Relaxed structures: amorphous SiO2/HfO2 with an oxide layer of 50% C and 50% Ga

Each slab has the added oxide between SiO2 below and HfO2 above. Learned potentials melted, quenched and relaxed it. DFT then relaxed only its middle, for up to 12 steps.

A slab (C4Ga4Hf24O110Si24), relaxed in r2SCAN:
166
Lattice="10.5 0 0 0 10.5 0 0 0 29" pbc="T T F"
O 4.976 3.59 5.04
O 7.311 4.863 5.092
O 5.118 6.359 5.101
O 5.819 0.955 5.242
O 6.064 8.851 5.152
O 8.697 2.614 5.346
O 8.28 0.032 5.373
O 0.345 1.408 5.419
O 3.318 1.573 5.519
Si 5.746 4.946 5.557
Si 4.845 2.131 5.792
O 9.864 5.05 5.85
Si 5.002 7.804 5.83
O 3.46 8.271 5.755
Si 6.719 10.214 5.777
Si 9.296 1.217 5.922
Si 8.514 4.124 5.904
Si 1.825 1.175 6.096
O 1.703 10.051 6.102
O 1.164 7.209 6.307
Si 2.095 8.552 6.582
Si 0.31 5.913 6.881
O 5.679 4.941 7.189
O 5.481 2.404 7.302
O 1.847 2.175 7.384
O 7.958 3.794 7.401
O 5.318 7.782 7.43
O 6.62 9.999 7.415
O 9.252 0.925 7.552
O 1.253 4.799 7.614
Si 6.4 3.652 7.873
O 9.771 6.56 7.907
O 2.117 8.838 8.181
Si 1.799 3.466 8.363
Si 5.643 9.071 8.364
O 8.858 8.914 8.581
O 4.357 10.012 8.681
Si 8.896 0.025 8.865
O 3.237 3.897 9.05
Si 9.404 7.49 9.143
Si 2.887 9.727 9.313
O 6.546 3.637 9.447
O 0.902 2.883 9.607
O 7.582 0.539 9.711
O 6.064 8.443 9.796
O 10.105 0.145 9.947
O 2.388 0.667 9.894
O 8.283 6.657 9.95
O 0.168 7.675 10.154
O 2.874 8.654 10.497
Si 3.482 4.26 10.644
Si 1.691 1.935 10.698
O 3.063 5.838 10.805
Si 6.465 3.742 11.046
Si 7.236 0.735 11.309
O 4.955 4.233 11.294
O 2.697 3.024 11.394
Si 3.088 7.35 11.413
Si 5.943 8.467 11.425
Si 8.099 6.365 11.532
Si 10.114 0.185 11.573
O 6.685 2.229 11.602
O 7.508 4.847 11.662
Si 0.228 7.7 11.785
O 6.208 10.048 11.797
O 0.754 1.304 11.872
O 4.568 7.757 12.007
O 8.645 0.591 12.108
O 7.096 7.525 12.063
O 10.465 9.246 12.233
O 9.549 6.662 12.262
O 1.726 7.341 12.339
O 3.298 10.277 13.71
O 5.711 5.738 14.235
C 2.439 9.781 14.289
C 5.011 6.529 14.71
O 9.727 2.971 14.914
O 1.564 9.241 14.852
O 10.025 5.198 15.155
O 4.304 7.328 15.179
C 10.22 4.006 15.497
O 3.025 2.919 15.717
O 7.826 7.731 15.688
O 9.197 10.422 15.811
Ga 7.609 9.436 16.225
O 6.348 0.186 16.433
O 7.663 4.554 16.528
Hf 8.757 6.248 16.523
Ga 0.104 9.461 16.499
Hf 9.798 1.774 16.645
O 0.375 3.704 16.603
C 3.584 3.382 16.677
O 4.691 4.059 16.689
O 0.071 7.656 16.684
O 0.948 0.568 16.936
O 8.248 1.804 17.892
Hf 6.326 4.328 17.934
O 3.01 3.26 17.957
O 7.633 6.421 18.24
O 7.834 9.307 18.154
O 10.079 5.682 18.31
Hf 6.444 0.543 18.364
O 5.565 2.389 18.482
O 5.213 6.001 18.515
O 10.425 9.434 18.537
O 0.118 2.279 18.609
Hf 0.823 7.474 18.589
O 5.34 9.215 18.622
O 2.159 5.94 18.709
Hf 1.094 4.151 18.763
Ga 0.971 0.511 18.907
Ga 6.242 7.588 19.002
O 2.387 8.574 19.009
O 2.653 0.735 19.523
O 7.737 4.042 19.562
Hf 3.913 2.42 19.793
Hf 8.904 2.312 19.865
Hf 3.788 5.687 19.932
Hf 8.74 5.834 19.921
Hf 8.821 9.374 19.914
Hf 3.844 9.469 19.928
O 7.722 0.611 20.082
O 2.441 3.916 20.223
O 10.21 7.497 20.3
O 7.603 7.67 20.331
O 10.25 0.583 20.42
O 4.998 0.675 20.36
O 4.993 4.126 20.381
O 10.189 4.139 20.37
O 4.7 7.549 20.447
O 3.784 2.349 22.04
O 9.035 2.345 22.04
O 3.787 5.842 22.035
O 9.034 5.847 22.035
O 3.784 9.358 22.032
O 9.033 9.357 22.031
O 1.06 2.347 22.239
O 6.31 2.344 22.229
O 1.057 5.844 22.232
O 6.308 5.84 22.236
O 1.057 9.348 22.229
O 6.306 9.343 22.232
Hf 5.191 0.594 22.521
Hf 10.441 0.597 22.524
Hf 5.191 4.09 22.526
Hf 10.443 4.094 22.527
Hf 5.197 7.592 22.522
Hf 10.444 7.597 22.519
Hf 2.528 2.345 23.626
Hf 7.774 2.341 23.622
Hf 2.529 5.844 23.618
Hf 7.779 5.841 23.621
Hf 2.528 9.349 23.616
Hf 7.779 9.346 23.618
O 3.817 0.597 23.995
O 6.624 0.594 24.047
O 9.066 0.594 23.996
O 3.819 4.096 23.999
O 9.067 4.096 23.995
O 1.382 7.597 24.041
O 3.821 7.598 23.988
O 6.632 7.592 24.047
O 9.071 7.598 23.988
O 1.375 0.594 24.05
O 1.379 4.098 24.053
O 6.627 4.09 24.051

A slab (C4Ga4Hf24O110Si24), relaxed in r2SCAN:
166
Lattice="10.5 0 0 0 10.5 0 0 0 31" pbc="T T F"
O 4.485 0.013 5.484
O 4.401 7.62 5.546
O 4.502 2.638 6.03
O 2.312 8.982 6.124
Si 3.951 9.093 6.082
O 3.802 5.15 6.226
Si 5.057 1.201 6.481
O 6.688 1.162 6.646
Si 4.222 6.594 6.827
O 2.048 3.235 6.858
Si 3.596 3.694 6.874
O 0.42 6.954 7.261
Si 1.615 8.083 7.333
O 8.996 0.065 7.533
O 10.227 4.294 7.483
O 4.698 9.013 7.546
O 5.656 6.439 7.569
O 2.917 7.122 7.742
O 8.428 6.353 7.759
Si 7.608 0.792 7.962
O 4.47 0.941 7.998
Si 0.862 3.185 7.958
Si 9.959 5.845 8
O 0.477 1.61 8.141
O 0.916 9.347 8.134
Si 10.395 0.1 8.395
O 4.059 3.789 8.422
Si 6.963 6.134 8.461
Si 5.059 10.08 8.694
O 8.03 2.126 8.833
O 6.933 4.547 8.752
O 6.671 10.283 8.861
O 1.39 3.783 9.385
O 10.238 5.776 9.621
Si 7.175 3.244 9.659
O 6.827 7.152 9.706
O 5.781 2.48 9.931
Si 4.32 3.188 9.898
O 4.338 9.624 10.026
O 10.025 10.463 9.97
Si 0.674 4.737 10.466
O 3.327 2.093 10.576
O 4.462 4.441 10.948
O 7.727 3.839 11.066
O 8.64 8.53 11.074
Si 7.252 7.728 11.154
O 1.753 5.575 11.337
Si 9.883 9.546 11.297
O 10.399 3.78 11.514
O 0.81 8.744 11.53
Si 4.601 9.379 11.597
O 6.045 8.653 11.768
Si 3.369 1.586 12.142
O 7.488 6.412 12.061
O 3.399 8.44 12.142
O 4.402 0.318 12.308
Si 7.524 4.832 12.343
Si 4.577 4.269 12.565
O 9.632 10.396 12.624
O 1.901 1.348 12.699
Si 1.887 8.507 12.702
Si 2.014 5.622 12.941
O 4.099 2.785 12.986
Si 10.199 3.799 13.136
O 6.106 4.467 13.065
O 3.57 5.329 13.26
O 8.759 4.561 13.359
O 1.651 7.101 13.48
Ga 0.364 0.792 13.581
O 7.176 1.59 13.628
O 0.996 4.625 13.698
O 10.084 2.419 13.918
O 1.705 9.585 13.938
C 7.399 2.315 14.485
O 3.937 1.09 15.217
O 7.545 3.047 15.393
O 10.294 0.181 15.481
C 2.974 1.624 15.547
Ga 1.67 8.977 15.652
O 1.982 2.16 15.878
O 0.15 7.994 16.041
O 7.777 8.409 16.057
Ga 9.301 9.221 16.069
O 10.067 5.278 16.161
O 2.858 5.082 16.479
O 2.639 7.66 16.518
O 7.271 0.661 16.628
Hf 1.067 6.318 16.912
Hf 8.659 4.249 16.981
O 7.007 5.544 17.001
C 6.284 1.018 17.126
O 2.047 10.137 17.087
O 5.234 8.592 17.197
Hf 0.376 0.914 17.339
O 9.924 2.664 17.538
Hf 6.834 7.525 17.518
O 5.291 1.413 17.569
C 3.022 4.556 17.61
Hf 3.543 8.832 18.009
O 4.124 4.096 18.057
O 9.508 10.119 18.088
O 7.223 3.36 18.445
O 1.931 4.535 18.369
Ga 5.879 4.73 18.49
O 9.404 4.901 18.71
O 0.719 6.918 18.745
O 1.477 1.694 18.818
O 8.467 7.88 18.859
O 5.909 6.527 19.117
O 7 9.888 19.25
Si 8.571 9.499 19.341
O 4.025 10.326 19.337
Hf 0.317 3.451 19.405
O 3.47 7.459 19.431
Hf 9.46 6.489 20.043
Hf 2.729 1.095 20.349
Hf 7.475 3.264 20.427
O 5.832 4.42 20.431
Hf 2.004 6.614 20.513
O 9.437 2.427 20.553
O 0.443 5.171 20.705
O 9.172 9.698 20.799
O 3.334 5.098 20.943
Hf 5.695 10.017 20.856
O 6.412 1.574 21.034
O 1.427 2.882 21.03
Hf 5.026 6.332 20.981
O 8.446 4.933 21.13
O 0.499 7.695 21.201
O 3.874 2.37 21.358
O 1.261 0.377 21.523
O 6.02 8.132 21.508
O 3.813 10.373 21.768
O 8.777 7.202 21.916
O 3.205 7.308 22.116
Hf 10.474 1.928 22.345
Hf 2.705 3.784 22.393
Hf 9.956 8.907 22.633
Hf 5.27 1.925 22.807
Hf 10.027 5.514 22.776
O 5.853 5.811 22.77
O 6.12 10.393 22.903
O 1.576 5.263 23.048
Hf 2.479 0.172 23.283
O 9.669 3.597 23.329
O 9.628 0.429 23.426
Hf 7.341 7.215 23.364
O 1.727 2.1 23.455
O 7.149 2.304 23.621
O 4.361 3.724 23.557
O 1.194 9.227 23.587
O 0.107 7.138 23.835
Hf 2.199 7.296 23.838
O 8.284 8.894 23.982
O 4.195 0.914 24.107
O 8.405 5.637 24.071
Hf 7.917 0.553 24.541
O 3.315 9.028 24.539
Hf 5.235 9.479 24.52
Hf 5.003 5.437 24.58
O 5.801 7.508 24.691
Hf 8.041 3.68 24.756
O 3.248 6.168 25.082
O 6.387 4.438 25.554
O 8.64 2.024 25.66
O 6.475 10.361 25.711

A slab (C4Ga4Hf24O110Si24), relaxed in r2SCAN:
166
Lattice="10.5 0 0 0 10.5 0 0 0 30" pbc="T T F"
O 0.985 2.749 5.454
O 1.237 5.369 5.581
O 4.037 5.784 5.652
O 2.121 0.061 5.828
O 10.129 0.573 5.829
O 2.299 7.861 5.806
O 9.185 4.072 6.037
O 6.572 4.59 6.14
Si 2.515 6.272 6.129
O 8.583 8.67 6.133
Si 1.067 1.28 6.163
O 7.373 2.01 6.216
Si 0.334 4.105 6.151
O 6.233 7.219 6.2
Si 5.492 5.781 6.466
Si 7.741 3.559 6.668
Si 1.964 9.177 6.703
Si 9.562 9.841 6.741
O 6.373 9.893 6.673
Si 7.108 8.425 6.832
Si 7.122 0.737 7.231
O 0.416 9.106 7.253
O 1.441 1.63 7.732
O 2.531 6.176 7.746
O 8.574 0.166 7.758
O 0.587 4.054 7.752
O 5.068 5.57 8.026
O 2.905 9.26 8.029
O 7.752 3.458 8.323
O 3.155 3.699 8.296
O 7.347 8.009 8.392
O 6.284 1.317 8.488
Si 1.657 3.068 8.468
Si 3.575 5.255 8.581
Si 6.94 2.52 9.405
Si 2.622 9.312 9.604
Si 7.825 8.202 9.884
O 1.174 8.635 9.95
O 1.304 3.031 10.045
O 9.073 9.243 9.952
O 3.499 5.607 10.133
O 2.606 0.321 10.24
O 5.968 3.557 10.205
O 3.738 8.509 10.458
O 7.716 1.73 10.619
O 8.359 6.866 10.665
O 6.559 8.736 10.715
Si 10.419 9.156 10.832
O 0.314 0.091 11.454
Si 1.892 0.388 11.72
Si 1.303 3.247 11.652
Si 3.488 5.447 11.734
Si 6.136 3.859 11.812
O 10.309 3.603 12.143
O 2.315 4.418 12.123
O 10.136 8.18 12.089
Si 3.601 8.413 12.081
Si 7.319 1.421 12.187
O 7.649 4.343 12.188
O 4.951 4.887 12.221
Si 8.871 7.173 12.197
O 1.924 1.881 12.326
Si 6.509 8.907 12.329
O 3.135 6.885 12.413
O 6.051 2.402 12.543
O 2.593 9.636 12.549
O 6.883 10.437 12.579
O 5.017 8.595 12.816
Si 9.1 4.331 12.971
O 9.464 5.922 12.969
O 7.63 7.907 12.969
O 8.602 1.707 13.114
O 0.386 10.442 14.378
Ga 9.355 0.873 14.464
O 9.078 3.958 14.508
O 1.38 5.587 14.792
C 0.75 6.508 15.05
O 0.106 7.453 15.34
O 6.212 9.428 15.28
O 5.055 5.074 15.411
O 2.595 8.462 15.494
Ga 1.039 9.433 15.639
O 8.354 10.052 15.674
C 7.131 9.496 16.044
O 9.549 1.773 16.123
C 4.536 4.435 16.21
Ga 9.166 3.628 16.253
C 3.334 8.661 16.544
O 3.981 3.762 17.002
O 4.114 7.785 17.014
O 7.61 3.946 17.134
Ga 9.273 0.287 17.154
O 0.032 4.327 17.244
O 3.168 9.749 17.222
O 7.174 9.105 17.286
O 0.304 9.695 17.343
O 8.499 0.365 18.759
O 2.138 2.437 19.006
O 5.635 2.445 19.034
Hf 0.563 3.829 19.003
Hf 7.225 3.766 18.978
O 2.337 4.963 19.02
O 5.496 4.967 19.014
O 2.108 7.631 18.96
Hf 3.989 8.725 18.979
O 5.781 7.676 19.102
O 9.173 2.929 19.195
O 9.215 8.131 19.218
Hf 0.662 8.998 19.305
Hf 7.301 9.138 19.347
Hf 3.912 3.745 19.401
O 5.364 10.151 19.46
O 2.544 10.005 19.832
O 7.674 5.386 20.205
O 0.208 5.388 20.296
O 0.193 0.131 20.384
Hf 9.072 1.388 20.515
Hf 2.196 6.329 20.529
Hf 5.699 6.328 20.532
Hf 1.979 1.246 20.59
Hf 5.79 1.225 20.608
Hf 9.169 6.667 20.614
O 7.463 0.029 20.89
O 3.919 5.107 20.942
O 3.903 7.686 20.906
O 3.887 2.255 20.992
O 7.339 2.596 21.013
O 0.41 2.563 21.056
O 0.518 7.81 21.064
O 7.376 7.785 21.075
O 2.145 1.351 22.696
O 5.654 1.355 22.694
O 9.155 1.354 22.69
O 2.143 6.603 22.698
O 5.652 6.608 22.694
O 9.15 6.607 22.701
O 2.148 3.875 22.896
O 5.65 3.879 22.886
O 9.149 3.882 22.888
O 2.158 9.128 22.893
O 5.657 9.131 22.885
O 9.16 9.129 22.893
Hf 0.396 2.761 23.179
Hf 3.9 2.764 23.182
Hf 7.402 2.764 23.175
Hf 0.407 8.012 23.186
Hf 3.907 8.015 23.18
Hf 7.406 8.014 23.181
Hf 2.158 0.097 24.282
Hf 5.659 0.097 24.276
Hf 9.16 0.1 24.277
Hf 2.148 5.347 24.282
Hf 5.652 5.349 24.276
Hf 9.149 5.347 24.281
O 3.903 1.388 24.65
O 7.411 1.388 24.645
O 3.899 6.639 24.648
O 0.401 1.386 24.651
O 0.395 4.195 24.708
O 3.903 4.199 24.706
O 7.398 4.198 24.704
O 0.401 6.636 24.658
O 7.398 6.64 24.653
O 0.411 9.444 24.714
O 3.913 9.447 24.708
O 7.406 9.447 24.706

A slab (C4Ga4Hf24O110Si24), relaxed in r2SCAN:
166
Lattice="10.5 0 0 0 10.5 0 0 0 30" pbc="T T F"
O 5.09 1.649 5.478
O 2.459 2.173 5.493
O 3.092 10.142 5.46
O 7.808 2.2 5.743
O 2.63 7.328 5.767
Si 3.602 1.123 5.963
O 6.095 4.151 6.004
O 10.441 2.784 6.058
O 9.418 0.23 6.221
Si 6.279 2.517 6.195
O 2.141 4.635 6.151
O 0.182 6.115 6.213
Si 3.26 8.761 6.311
Si 1.507 3.139 6.39
Si 9.194 1.832 6.519
Si 1.749 6.162 6.543
O 4.846 8.746 6.534
O 8.343 5.433 6.65
O 9.32 8.074 6.778
Si 6.777 5.261 6.995
O 6.265 6.781 6.95
Si 9.443 6.507 7.149
O 7.219 9.412 7.073
Si 8.832 9.543 7.174
Si 6.088 8.315 7.44
O 3.617 1.126 7.594
O 6.202 2.205 7.793
O 2.619 8.9 7.788
O 1.699 2.822 7.985
O 8.988 1.961 8.144
O 1.749 6.509 8.151
O 6.53 4.688 8.495
Si 3.077 2.262 8.621
O 4.138 3.494 8.721
O 9.324 9.931 8.672
O 9.465 6.393 8.781
Si 5.746 3.326 8.872
Si 2.61 7.685 8.863
O 5.972 8.357 9.073
O 3.969 6.852 9.177
Si 9.268 0.902 9.358
O 2.99 1.748 10.147
O 0.139 1.276 10.162
Si 4.997 7.683 10.176
O 1.791 8.049 10.185
O 6.126 2.872 10.348
Si 9.376 6.423 10.382
O 8.092 0.86 10.466
O 0.284 5.742 10.914
O 8.168 5.474 10.967
O 9.115 7.871 10.982
O 4.068 8.763 11.022
O 5.816 6.744 11.197
O 2.375 4.126 11.253
Si 2.923 2.591 11.534
Si 2.458 8.793 11.456
O 1.582 10.133 11.575
Si 0.616 0.913 11.693
Si 5.963 2.923 11.938
Si 1.11 4.857 11.909
Si 6.934 5.838 11.954
Si 8.108 0.704 12.087
O 4.374 2.61 12.273
O 1.667 1.985 12.352
O 6.256 4.444 12.447
O 9.707 0.893 12.524
O 7.035 1.878 12.585
Ga 8.653 8.279 12.692
O 7.645 9.782 12.66
O 2.241 8.041 12.85
O 0.013 4.045 12.961
O 7.487 6.681 13.287
O 1.598 5.4 13.448
O 10.149 8.171 13.642
C 0.63 4.644 13.98
Si 1.187 8.453 14.063
O 8.162 4.031 14.431
O 1.456 9.989 14.494
O 4.748 5.152 14.791
C 8.09 2.964 14.922
C 3.912 4.422 15.132
O 0.363 4.546 15.162
O 1.506 7.445 15.275
O 8.013 1.916 15.379
O 3.068 3.684 15.426
Hf 7.302 6.106 15.437
Ga 0.864 0.157 16.063
O 0.422 1.889 16.139
O 8.992 6.572 16.156
O 6.016 7.273 16.229
O 6.902 4.486 16.586
Hf 0.298 7.176 16.764
O 10.249 9.22 16.777
Hf 0.86 3.52 17.152
Ga 4.793 7.673 17.488
O 1.45 5.578 17.569
O 2.938 7.85 17.718
O 1.778 10.428 17.741
C 6.379 4.275 17.759
O 5.167 3.948 17.89
O 2.36 2.774 18.118
O 10.101 3.796 18.569
O 5.072 9.096 18.677
Hf 10.481 9.866 18.747
O 7.078 4.481 18.817
O 0.375 7.638 18.774
O 4.847 6.432 18.913
O 9.645 1.07 19.055
Hf 2.972 9.561 19.065
Hf 2.455 6.386 19.213
O 6.779 1.187 19.383
O 3.64 0.732 19.934
Hf 2.872 2.692 19.937
O 3.314 4.698 19.936
Hf 5.377 4.695 20.054
O 9.039 9.221 20.14
O 1.311 9.619 20.291
Hf 8.307 0.779 20.419
O 3.377 7.959 20.367
Hf 5.348 7.972 20.43
Ga 5.371 0.934 20.492
Hf 9.802 3.979 20.504
O 9.007 5.829 20.52
O 4.939 2.802 20.604
Hf 9.996 7.445 20.587
O 1.165 2.885 20.907
O 1.201 6.271 20.862
O 8.441 2.708 21.037
O 6.279 6.259 20.986
O 6.315 9.735 21.008
O 5.162 0.951 22.582
O 10.413 0.956 22.57
O 5.158 4.446 22.584
O 10.408 4.451 22.57
O 5.159 7.942 22.583
O 10.41 7.953 22.572
O 7.691 0.949 22.775
O 2.442 0.95 22.766
O 7.685 4.446 22.783
O 2.438 4.455 22.768
O 7.688 7.948 22.778
O 2.44 7.953 22.768
Hf 1.324 2.702 23.049
Hf 6.574 2.696 23.07
Hf 1.323 6.203 23.052
Hf 6.574 6.197 23.07
Hf 1.325 9.703 23.052
Hf 6.577 9.698 23.066
Hf 3.908 0.949 24.162
Hf 9.166 0.95 24.161
Hf 3.907 4.45 24.164
Hf 9.165 4.447 24.162
Hf 3.907 7.949 24.164
Hf 9.164 7.949 24.162
O 5.204 2.696 24.542
O 10.461 2.702 24.527
O 5.204 6.194 24.543
O 10.46 6.2 24.528
O 5.203 9.698 24.533
O 10.459 9.704 24.526
O 2.761 2.701 24.578
O 8.018 2.696 24.595
O 2.761 6.203 24.583
O 8.019 6.2 24.592
O 2.76 9.701 24.586
O 8.017 9.7 24.592

A slab (C4Ga4Hf24O110Si24), relaxed in r2SCAN:
166
Lattice="10.5 0 0 0 10.5 0 0 0 30" pbc="T T F"
O 4.387 8.602 5.455
O 2.157 7.042 5.595
O 7.006 9.18 5.62
O 1.742 9.541 5.673
O 4.971 0.527 5.865
O 9.665 8.575 5.882
Si 2.89 8.423 6.03
Si 5.517 9.542 6.171
O 5.868 2.868 6.309
O 2.182 4.626 6.334
O 10.315 5.756 6.274
O 10.125 0.453 6.402
O 7.888 6.806 6.378
O 8.047 4.34 6.479
Si 8.16 8.385 6.453
Si 0.329 9.527 6.492
O 3.144 2.26 6.617
Si 1.388 6 6.572
Si 4.702 1.822 6.776
O 0.4 2.81 6.793
Si 8.85 5.644 6.943
Si 1.938 3.24 7.097
Si 7.188 3.207 7.201
Si 9.874 1.693 7.374
O 8.286 2.009 7.357
O 3.113 8.473 7.647
O 5.635 9.435 7.785
O 8.072 8.752 8.048
O 0.643 9.047 8.03
O 1.496 6.551 8.103
O 4.987 1.571 8.369
O 8.966 5.626 8.566
Si 1.843 8.073 8.571
O 1.97 3.516 8.682
O 6.578 3.609 8.671
O 10.328 1.296 8.859
Si 6.776 9.222 8.912
Si 5.602 2.563 9.523
O 7.2 0.123 9.576
O 1.968 0.169 9.685
Si 0.833 1.225 10.095
O 4.26 3.335 10.081
Si 2.679 3.492 10.136
Si 9.365 5.747 10.123
O 2.171 8.134 10.128
O 6.113 8.354 10.19
O 0.426 6.175 10.396
Si 2.541 9.598 10.721
O 4.092 9.849 10.731
O 6.303 1.938 10.804
O 1.683 2.414 10.82
O 9.227 4.306 10.921
O 8.547 6.908 10.897
Si 7.216 0.515 11.197
O 2.521 4.761 11.177
O 10.456 0.67 11.285
O 8.399 9.598 11.396
Si 5.288 9.046 11.461
Si 1.33 5.791 11.653
Si 8.671 8.167 11.971
O 1.914 9.627 12.206
O 6.121 10.227 12.155
O 8.154 1.367 12.267
Si 9.599 4.111 12.52
Si 9.695 1.163 12.595
O 2.285 6.684 12.6
O 4.644 8.125 12.639
O 10.199 8.156 12.631
O 0.419 5.046 12.774
O 10.128 2.667 13.034
O 5.237 5.034 12.968
O 7.614 7.704 13.12
Si 0.687 9.28 13.258
O 8.348 4.646 13.371
Hf 6.905 5.93 13.518
Hf 3.457 5.187 13.611
O 10.297 0.094 13.701
Ga 3.121 8.034 13.684
O 2.673 1.003 14.128
O 1.635 8.781 14.481
O 6.8 1.262 14.568
O 3.684 6.675 14.842
C 1.926 1.327 14.948
O 3.068 3.737 14.923
C 6.101 0.542 15.114
O 6.712 5.939 15.445
O 5.387 10.267 15.669
O 1.24 1.652 15.835
O 8.647 9.884 16.052
O 5.594 2.895 16.513
O 8.448 3.947 16.619
Hf 3.695 3.209 16.679
Hf 6.464 4.675 16.867
C 9.379 10.184 16.879
O 4.397 5.072 17.033
C 8.846 3.002 17.348
O 3.555 1.21 17.55
O 8.103 1.988 17.627
Ga 4.394 6.809 17.568
O 4.027 8.608 17.701
Ga 4.733 10.303 17.67
O 10.134 10.485 17.727
O 10.022 3.063 17.902
O 6.21 6.508 18.203
O 6.396 0.095 18.428
O 3.005 3.416 18.675
O 9.935 7.967 18.667
O 6.727 3.967 18.855
O 3.094 6.612 18.942
Hf 6.799 2.03 19.283
Hf 3.037 1.434 19.549
O 1.688 10.232 19.569
Ga 10.273 6.498 19.651
Hf 3.111 8.567 19.746
O 4.223 10.253 19.672
O 8.903 5.213 19.791
Hf 10.307 9.464 19.835
Hf 10.139 3.54 19.881
O 0.982 5.12 19.918
Hf 6.723 9.112 19.931
Hf 3.071 4.876 19.997
Hf 6.728 5.703 19.968
O 8.403 10.152 20.084
O 4.913 2.154 20.267
O 7.868 7.521 20.346
O 1.296 2.374 20.373
O 8.431 2.442 20.36
O 1.209 7.816 20.429
O 5.007 7.894 20.399
O 4.908 5.193 20.499
O 3.082 3.754 21.988
O 6.584 3.75 21.987
O 10.082 3.753 21.986
O 3.089 8.999 21.983
O 6.584 9.003 21.985
O 10.09 9.004 21.982
O 3.086 1.226 22.174
O 6.581 1.225 22.178
O 10.083 1.228 22.18
O 3.083 6.474 22.184
O 6.588 6.473 22.175
O 10.08 6.477 22.181
Hf 1.334 2.343 22.466
Hf 4.832 2.345 22.468
Hf 8.332 2.343 22.469
Hf 1.333 7.59 22.466
Hf 4.836 7.591 22.467
Hf 8.333 7.593 22.466
Hf 3.08 5.005 23.573
Hf 6.584 5.007 23.57
Hf 10.079 5.005 23.572
Hf 3.086 10.255 23.565
Hf 6.582 10.257 23.569
Hf 10.085 10.255 23.567
O 1.331 3.709 23.942
O 4.83 3.713 23.943
O 8.331 3.713 23.942
O 1.338 8.959 23.937
O 4.837 8.962 23.94
O 8.337 8.966 23.934
O 1.337 0.901 23.99
O 4.831 0.906 23.996
O 8.331 0.906 23.995
O 1.327 6.152 23.996
O 4.836 6.154 23.994
O 8.329 6.157 24.001
